Relaxed structures from a DFT study of B on Si's site next to Mg on Si's site in SiO2 (P3221)

They can include metastable forms, forms that only their symmetry keeps from distorting, and reference structures, such as a clean host or a free molecule. Many lattices were held, and may come from another functional. Learned potentials proposed many of the starting structures, and made any amorphous part.

A supercell with the defect (1 B, 1 Mg, 48 O and 22 Si atoms, net moment 1 μB), relaxed in r2SCAN:
72
Lattice="0 -8.5203 -5.416 0 8.5203 -5.416 9.8384 0 -5.416" pbc="T T T"
Si 8.667 1.987 -14.305
O 8.037 0.649 -13.648
O 6.237 -1.175 -13.234
O 8.516 3.229 -13.222
Si 9.691 -4.084 -12.68
Si 9.605 4.277 -12.686
Si 7.092 0.007 -12.529
O 8.656 -2.926 -12.147
O 8.837 5.536 -12.048
O 6.11 1.124 -11.891
O 3.456 -0.772 -11.648
O 7.98 -0.566 -11.303
O 5.485 3.588 -11.308
Si 3.827 -2.158 -10.902
Si 8.623 -1.973 -10.851
Si 8.706 6.622 -10.851
Si 6.103 2.224 -10.703
O 7.721 -6.147 -10.172
O 5.263 -1.987 -10.206
O 7.582 2.535 -10.136
O 2.734 -2.513 -9.784
O 7.737 -2.622 -9.655
O 7.701 6.086 -9.7
O 5.178 1.652 -9.505
O 0.346 1.828 -9.245
Si 1.305 -2.166 -9.118
Si 6.285 -2.354 -9.008
Si 8.662 2.107 -9.002
Si 6.247 6.259 -9.019
O 0.644 -3.516 -8.573
B 4.213 1.762 -8.558
O 8.198 0.696 -8.365
O 5.765 4.834 -8.425
O 3.4 0.699 -8.315
O 5.819 -3.693 -8.24
O 6.332 -1.124 -7.958
O 3.829 -5.368 -7.908
O 1.499 -1.079 -7.942
O 3.963 2.96 -7.918
O 8.768 3.215 -7.841
Si 7.222 0.033 -7.269
Si 4.863 4.158 -7.272
Si 4.756 -4.275 -7.175
Si 2.372 0.063 -7.228
O 3.83 -3.075 -6.625
O 6.229 1.136 -6.627
O 3.835 5.226 -6.636
O 1.393 1.139 -6.548
O 1.561 -7.485 -6.387
O 0.778 3.661 -6.176
O 0.859 -4.425 -6.115
O 8.117 -0.549 -6.069
O 5.804 3.619 -6.08
O 3.254 -0.587 -6.027
O 2.488 -6.768 -5.735
Si 1.286 2.311 -5.451
Si 3.759 -1.992 -5.434
Si 6.274 2.221 -5.416
O 0.249 -1.686 -4.791
O 2.746 2.576 -4.808
O 0.326 6.958 -4.842
O 5.197 -1.782 -4.741
Mg 1.343 -5.361 -4.624
O 2.716 -2.553 -4.307
O 5.207 1.768 -4.285
O 0.263 1.874 -4.284
Si 1.254 -2.262 -3.683
Si 3.753 2.053 -3.665
O 0.74 -3.724 -3.117
O 3.199 0.658 -3.045
O 1.394 -1.187 -2.464
Si 2.46 -0.133 -1.876

A supercell with the defect (1 B, 1 Mg, 48 O and 22 Si atoms, net moment 1 μB), relaxed in HSE06:
72
Lattice="0 -8.5203 -5.416 0 8.5203 -5.416 9.8384 0 -5.416" pbc="T T T"
Si 8.657 1.997 -14.299
O 8.031 0.664 -13.639
O 6.247 -1.17 -13.239
O 8.515 3.24 -13.222
Si 9.7 -4.082 -12.684
Si 9.61 4.275 -12.684
Si 7.097 0.006 -12.527
O 8.66 -2.939 -12.139
O 8.855 5.53 -12.034
O 6.116 1.11 -11.875
O 3.458 -0.78 -11.665
O 7.991 -0.574 -11.315
O 5.505 3.578 -11.323
Si 3.821 -2.157 -10.904
Si 8.619 -1.98 -10.853
Si 8.704 6.62 -10.849
Si 6.104 2.218 -10.701
O 7.709 -6.142 -10.159
O 5.244 -1.978 -10.193
O 7.573 2.532 -10.122
O 2.717 -2.506 -9.802
O 7.719 -2.616 -9.667
O 7.688 6.087 -9.711
O 5.164 1.661 -9.514
O 0.331 1.835 -9.243
Si 1.3 -2.152 -9.12
Si 6.277 -2.342 -9.009
Si 8.664 2.108 -9.003
Si 6.244 6.263 -9.017
O 0.645 -3.498 -8.568
B 4.216 1.774 -8.556
O 8.205 0.704 -8.357
O 5.77 4.843 -8.415
O 3.411 0.713 -8.302
O 5.819 -3.675 -8.233
O 1.514 -1.067 -7.953
O 6.338 -1.111 -7.967
O 3.846 -5.366 -7.913
O 3.976 2.967 -7.918
O 8.787 3.218 -7.851
Si 7.229 0.036 -7.27
Si 4.871 4.161 -7.269
Si 4.767 -4.277 -7.175
Si 2.387 0.062 -7.227
O 3.838 -3.092 -6.61
O 6.243 1.134 -6.621
O 3.846 5.221 -6.627
O 1.411 1.131 -6.539
O 1.569 -7.494 -6.393
O 0.782 3.645 -6.187
O 0.87 -4.43 -6.129
O 8.12 -0.56 -6.08
O 5.813 3.615 -6.085
O 3.263 -0.605 -6.037
O 2.462 -6.792 -5.729
Si 1.285 2.304 -5.451
Si 3.756 -2.003 -5.43
Si 6.272 2.22 -5.416
O 0.238 -1.696 -4.784
O 2.731 2.581 -4.792
O 0.311 6.972 -4.828
O 5.183 -1.784 -4.725
Mg 1.322 -5.366 -4.636
O 2.704 -2.558 -4.315
O 5.193 1.769 -4.301
O 0.251 1.867 -4.3
Si 1.249 -2.265 -3.685
Si 3.751 2.057 -3.665
O 0.738 -3.721 -3.113
O 3.202 0.664 -3.043
O 1.4 -1.186 -2.478
Si 2.464 -0.137 -1.887

A supercell with the defect (1 B, 1 Mg, 48 O and 22 Si atoms, net moment 1 μB), relaxed in PBEsol:
72
Lattice="0 -8.5203 -5.416 0 8.5203 -5.416 9.8384 0 -5.416" pbc="T T T"
Si 8.671 1.979 -14.31
O 8.034 0.622 -13.676
O 6.22 -1.19 -13.213
O 8.496 3.214 -13.21
Si 9.689 -4.078 -12.678
Si 9.594 4.273 -12.688
Si 7.088 0.007 -12.531
O 8.642 -2.91 -12.165
O 8.82 5.549 -12.069
O 6.105 1.143 -11.909
O 3.457 -0.747 -11.624
O 7.981 -0.544 -11.287
O 5.48 3.609 -11.291
Si 3.833 -2.155 -10.905
Si 8.632 -1.963 -10.853
Si 8.712 6.627 -10.852
Si 6.108 2.233 -10.701
O 7.736 -6.138 -10.19
O 5.287 -1.988 -10.228
O 7.596 2.555 -10.14
O 2.755 -2.532 -9.768
O 7.723 6.076 -9.684
O 7.764 -2.629 -9.642
O 5.187 1.64 -9.501
O 0.361 1.817 -9.238
Si 1.31 -2.176 -9.122
Si 6.294 -2.365 -9.011
Si 8.665 2.104 -8.994
Si 6.255 6.251 -9.015
O 0.632 -3.537 -8.599
B 4.212 1.753 -8.557
O 8.193 0.676 -8.379
O 5.774 4.81 -8.438
O 5.828 -3.723 -8.259
O 3.403 0.68 -8.322
O 3.809 -5.374 -7.896
O 1.485 -1.096 -7.927
O 6.314 -1.141 -7.942
O 3.944 2.952 -7.919
O 8.763 3.198 -7.807
Si 7.21 0.031 -7.268
Si 4.852 4.156 -7.276
Si 4.753 -4.274 -7.178
Si 2.364 0.061 -7.224
O 3.825 -3.054 -6.652
O 3.815 5.242 -6.664
O 1.369 1.145 -6.561
O 6.206 1.146 -6.642
O 1.53 -7.482 -6.381
O 0.775 3.681 -6.16
O 0.871 -4.382 -6.103
O 5.785 3.634 -6.059
O 3.247 -0.569 -6.002
O 8.111 -0.529 -6.049
O 2.466 -6.744 -5.762
Si 3.765 -1.989 -5.433
Si 6.271 2.223 -5.414
Si 1.287 2.316 -5.449
O 0.349 6.969 -4.863
O 5.215 -1.774 -4.751
O 0.27 -1.665 -4.805
O 2.765 2.585 -4.829
Mg 1.345 -5.356 -4.623
O 2.734 -2.579 -4.298
O 5.222 1.749 -4.263
O 0.28 1.868 -4.262
Si 1.259 -2.271 -3.687
Si 3.753 2.047 -3.664
O 0.735 -3.743 -3.131
O 3.18 0.647 -3.057
O 1.384 -1.208 -2.447
Si 2.446 -0.133 -1.867

A supercell with the defect (1 B, 1 Mg, 48 O and 22 Si atoms, net moment 1 μB), relaxed in RPBE:
72
Lattice="0 -8.5203 -5.416 0 8.5203 -5.416 9.8384 0 -5.416" pbc="T T T"
Si 8.677 1.976 -14.332
O 8.026 0.606 -13.722
O 6.203 -1.193 -13.204
O 8.502 3.196 -13.201
Si 9.698 -4.1 -12.659
Si 9.59 4.27 -12.675
Si 7.093 0.011 -12.547
O 8.64 -2.927 -12.156
O 8.791 5.543 -12.069
O 6.114 1.156 -11.921
O 3.44 -0.737 -11.597
O 8.009 -0.528 -11.307
O 5.479 3.622 -11.281
Si 3.825 -2.157 -10.896
Si 8.643 -1.956 -10.856
Si 8.713 6.623 -10.843
Si 6.115 2.238 -10.7
O 7.748 -6.097 -10.213
O 5.296 -1.986 -10.242
O 7.607 2.564 -10.129
O 2.774 -2.548 -9.73
O 7.73 6.063 -9.666
O 7.775 -2.616 -9.634
O 5.188 1.624 -9.504
O 0.368 1.799 -9.259
Si 1.309 -2.2 -9.109
Si 6.294 -2.37 -9.011
Si 8.673 2.085 -8.978
Si 6.249 6.254 -9.017
O 0.632 -3.574 -8.601
B 4.182 1.747 -8.587
O 5.743 4.809 -8.455
O 8.194 0.642 -8.388
O 3.372 0.666 -8.353
O 5.827 -3.744 -8.275
O 3.883 2.964 -7.972
O 3.787 -5.376 -7.888
O 6.294 -1.158 -7.919
O 1.451 -1.115 -7.904
O 8.764 3.162 -7.767
Si 7.206 0.018 -7.259
Si 4.808 4.156 -7.297
Si 4.745 -4.273 -7.179
Si 2.34 0.058 -7.23
O 3.817 -3.043 -6.66
O 3.773 5.245 -6.67
O 1.341 1.149 -6.57
O 6.2 1.141 -6.641
O 1.53 -7.442 -6.391
O 0.899 -4.38 -6.091
O 5.746 3.629 -6.077
O 0.771 3.694 -6.131
O 3.245 -0.549 -6.004
O 8.12 -0.519 -6.031
O 2.496 -6.731 -5.751
Si 3.77 -1.973 -5.437
Si 6.271 2.232 -5.419
Si 1.288 2.313 -5.44
O 0.364 6.952 -4.868
O 0.289 -1.652 -4.811
O 5.234 -1.746 -4.773
O 2.784 2.576 -4.846
Mg 1.375 -5.343 -4.59
O 2.754 -2.568 -4.277
O 5.246 1.749 -4.241
O 0.3 1.849 -4.235
Si 1.267 -2.261 -3.677
Si 3.762 2.04 -3.662
O 0.747 -3.741 -3.116
O 3.195 0.625 -3.063
O 1.361 -1.193 -2.431
Si 2.44 -0.122 -1.857
